Relaxed structures: Pca21 Bi2MoO6(100) on P31c Si3N4(10-10)

1 cell of Bi2MoO6(100) on 2 of Si3N4(10-10), with [001] along [0001]; the film is strained by +2.6% and −4.3% in the plane and +2.0% along its normal. The learned potential PET-MAD placed the film on the substrate, for up to three pairs of terminations. DFT then relaxed up to 6 Å on each side of the interface, with the rest of the substrate held and the rest of the film rigid, and the same atoms of each slab alone.

The interface (Bi28Mo14N96O84Si72), relaxed in r2SCAN+rVV10:
294
Lattice="5.6136 0 0 0 15.4883 0 0 0 53.76" pbc="T T F"
Si 5.57 0.753 6.799
Si 5.57 8.497 6.799
N 1.598 1.053 6.941
N 1.598 8.797 6.941
N 2.188 3.832 7.076
N 2.188 11.576 7.076
N 4.275 1.631 7.271
N 0.08 6.882 7.29
N 4.275 9.376 7.271
N 0.08 14.626 7.29
Si 2.639 2.337 7.423
Si 2.639 10.081 7.423
N 2.951 6.314 7.647
N 2.951 14.058 7.647
Si 1.681 7.311 7.901
Si 1.681 15.055 7.901
Si 2.659 4.718 8.391
Si 4.455 6.425 8.41
Si 2.659 12.462 8.391
Si 4.455 14.169 8.41
Si 4.406 1.581 9.089
N 4.346 4.861 9.086
Si 4.406 9.325 9.089
N 4.346 12.605 9.086
N 2.893 2.305 9.24
N 2.893 10.049 9.24
N 0.167 2.429 9.578
N 1.585 7.73 9.571
N 4.462 7.704 9.584
N 0.167 10.174 9.578
N 4.462 15.448 9.584
N 1.585 15.474 9.571
N 1.467 4.974 9.704
N 1.467 12.718 9.704
Si 5.582 4.106 10.016
Si 5.582 11.85 10.016
Si 1.6 1.611 10.102
Si 1.6 9.356 10.102
Si 1.617 6.413 10.654
Si 1.617 14.157 10.654
Si 4.442 7.4 11.257
Si 4.442 15.145 11.257
N 5.298 3.872 11.748
N 0.223 6.506 11.676
N 3.018 6.502 11.653
N 5.298 11.616 11.748
N 0.223 14.25 11.676
N 3.018 14.246 11.653
N 1.53 1.687 11.823
N 1.53 9.431 11.823
N 4.337 1.158 12.128
N 4.337 8.902 12.128
Si 5.612 2.301 12.399
Si 5.612 10.045 12.399
Si 5.612 5.221 12.783
Si 5.612 12.966 12.783
Si 2.806 1.349 12.948
Si 2.806 9.093 12.948
Si 2.806 6.173 13.332
Si 2.806 13.917 13.332
N 1.53 5.03 13.603
N 1.53 12.774 13.603
N 4.337 5.559 13.908
N 4.337 13.303 13.908
N 2.491 0 13.983
N 2.491 7.744 13.983
N 3.025 2.628 14.106
N 0.218 2.664 14.085
N 0.218 10.409 14.085
N 3.025 10.372 14.106
Si 1.64 3.558 14.52
Si 1.64 11.303 14.52
Si 4.447 2.557 15.098
Si 4.447 10.301 15.098
Si 4.447 5.501 15.641
Si 4.447 13.245 15.641
Si 2.806 0.222 15.669
Si 2.806 7.966 15.669
N 4.337 1.028 15.914
N 4.337 8.772 15.914
N 1.644 3.872 16.219
N 4.45 3.872 16.219
N 0.218 6.324 16.24
N 3.025 6.324 16.198
N 1.644 11.616 16.219
N 4.45 11.616 16.219
N 0.218 14.068 16.24
N 3.025 14.068 16.198
N 1.53 1.028 16.524
N 1.53 8.772 16.524
Si 5.612 0.222 16.769
Si 1.64 5.501 16.797
Si 5.612 7.966 16.769
Si 1.64 13.245 16.797
Si 1.64 2.557 17.34
Si 1.64 10.301 17.34
Si 4.447 3.558 17.919
Si 4.447 11.303 17.919
N 0.218 2.628 18.332
N 0.218 10.372 18.332
N 3.025 2.664 18.353
N 3.025 10.409 18.353
N 5.298 0 18.455
N 1.53 5.559 18.53
N 5.298 7.744 18.455
N 1.53 13.303 18.53
N 4.337 5.03 18.835
N 4.337 12.774 18.835
Si 5.612 6.173 19.106
Si 5.612 13.917 19.106
Si 5.612 1.349 19.49
Si 5.612 9.093 19.49
Si 2.806 5.221 19.655
Si 2.806 12.966 19.655
Si 2.806 2.301 20.039
Si 2.806 10.045 20.039
N 1.53 1.158 20.31
N 1.53 8.902 20.31
N 4.325 1.664 20.602
N 4.368 9.483 20.648
N 2.499 3.874 20.697
N 2.496 11.619 20.705
N 0.218 6.53 20.781
N 3.037 6.516 20.78
N 3.025 14.229 20.824
N 0.215 14.258 20.794
Si 1.643 7.406 21.22
Si 1.636 15.177 21.202
Si 4.445 6.419 21.796
Si 4.447 14.195 21.818
Si 4.444 1.657 22.338
Si 2.797 4.096 22.403
Si 4.416 9.35 22.38
Si 2.814 11.848 22.388
N 4.32 4.922 22.633
N 4.33 12.668 22.703
N 0.222 2.498 22.848
N 1.611 0.016 22.871
N 4.447 0.022 22.93
N 3.009 2.439 22.903
N 1.642 7.709 22.898
N 4.453 7.738 22.911
N 2.993 10.2 22.904
N 1.541 4.869 23.293
N 0.099 10.183 23.304
N 1.571 12.645 23.291
Si 1.582 1.654 23.452
Si 1.672 9.298 23.473
Si 5.572 4.116 23.575
Si 5.602 12.055 23.717
Si 1.625 14.229 24.011
Si 1.594 6.377 24.141
Si 4.529 7.251 24.612
Si 4.436 15.15 24.625
N 0.135 14.102 24.887
N 5.04 3.72 25.097
N 0.238 6.444 25.077
N 2.949 6.788 25.134
N 2.872 14.564 25.119
N 1.406 1.567 25.205
N 1.538 9.298 25.22
Si 5.538 9.892 25.191
N 5.381 11.563 25.4
N 4.341 8.802 25.582
N 4.309 1.008 25.743
Si 5.494 2.309 25.775
Si 2.72 8.301 25.94
Si 2.597 0.597 25.999
Bi 0.44 13.027 26.813
O 0.074 2.775 27.422
O 2.18 0.254 27.509
O 2.461 8.013 27.529
O 1.877 11.073 27.939
O 4.095 12.793 27.855
O 1.88 4.927 28.041
Bi 3.481 6.388 28.525
Mo 0.902 3.628 28.79
Mo 3.357 11.457 28.815
O 4.124 9.861 28.935
Bi 3.626 0.859 29.032
Bi 0.831 8.849 29.091
O 1.696 2.179 29.427
O 5.205 4.307 29.767
O 5.469 11.813 30.039
O 2.343 7.383 30.061
O 5.118 7.455 30.165
O 5.101 15.127 30.276
O 2.414 15.226 30.326
O 2.716 11.952 30.398
O 2.283 4.299 30.612
O 4.078 2.167 31.019
O 1.398 9.72 30.997
Bi 0.832 0.841 31.452
Bi 3.598 8.697 31.524
Mo 0.748 11.516 31.496
Mo 3.595 3.758 31.679
Bi 0.699 6.267 31.727
Bi 3.685 14.093 31.697
O 4.217 5.467 32.021
O 1.09 13.168 32.047
O 5.09 11.002 32.619
O 5.553 3.389 32.813
O 2.386 7.61 32.928
O 5.168 7.669 32.991
O 2.323 15.347 33.041
O 5.127 15.375 33.006
O 2.765 3.365 33.191
O 2.255 11.109 33.333
O 4.085 13.121 34.002
O 1.356 5.393 34.072
Bi 3.56 6.331 34.294
Bi 0.721 14.081 34.279
Mo 0.786 3.672 34.35
Mo 3.596 11.416 34.443
Bi 3.526 1.007 34.514
Bi 0.76 8.757 34.499
O 4.163 9.694 34.722
O 1.276 1.967 34.791
O 5.056 3.976 35.458
O 5.57 11.728 35.602
O 5.123 15.231 35.747
O 2.37 7.496 35.752
O 5.177 7.493 35.831
O 2.313 15.228 35.837
O 2.765 11.719 35.982
O 2.249 3.975 36.129
O 4.082 1.967 36.796
O 1.358 9.698 36.86
Bi 0.72 1.008 37.073
Bi 3.567 8.756 37.087
Mo 0.789 11.419 37.14
Mo 3.593 3.672 37.235
Bi 0.754 6.335 37.29
Bi 3.527 14.079 37.304
O 4.162 5.394 37.517
O 1.28 13.124 37.581
O 5.062 11.114 38.249
O 5.573 3.365 38.395
O 2.373 7.595 38.542
O 5.123 15.346 38.545
O 5.178 7.6 38.627
O 2.318 15.353 38.621
O 2.765 3.365 38.776
O 2.255 11.109 38.918
O 4.085 13.121 39.587
O 1.356 5.393 39.657
Mo 0.786 3.672 39.935
Bi 3.56 6.331 39.879
Bi 0.721 14.081 39.864
Mo 3.596 11.416 40.028
Bi 3.526 1.007 40.1
Bi 0.76 8.757 40.084
O 4.163 9.694 40.307
O 1.276 1.967 40.376
O 5.056 3.976 41.043
O 5.57 11.728 41.187
O 2.37 7.496 41.337
O 5.123 15.231 41.332
O 5.203 7.495 41.428
O 2.293 15.213 41.45
O 2.299 4.031 41.574
O 2.758 11.767 41.559
O 1.352 9.649 42.297
O 4.014 1.965 42.416
Bi 0.679 1.032 42.618
Mo 3.594 3.732 42.731
Bi 3.47 8.805 42.725
Mo 0.797 11.365 42.718
Bi 0.783 6.423 42.854
O 4.228 5.429 43.041
Bi 3.336 14.056 42.988
O 1.294 13.021 43.37
O 5.087 10.983 43.764
O 5.533 3.279 44.059
O 5.067 15.397 44.102
O 2.666 3.606 44.219
O 2.368 7.532 44.166
O 5.168 7.622 44.275
O 2.405 10.714 44.339
O 2.267 15.436 44.344
Bi 3.519 6.096 45.3
O 4.12 12.994 45.274
Bi 3.603 1.316 45.398
Mo 0.641 3.664 45.672
Mo 3.425 11.345 45.651
Bi 0.261 14.297 45.727
O 1.239 5.387 45.759
Bi 0.228 8.372 46.146
O 1.59 2.289 46.297
O 4.622 10.163 46.29
O 4.834 3.691 46.651
O 4.194 7.393 46.842
O 4.505 15.468 46.755
O 2.323 11.63 46.915
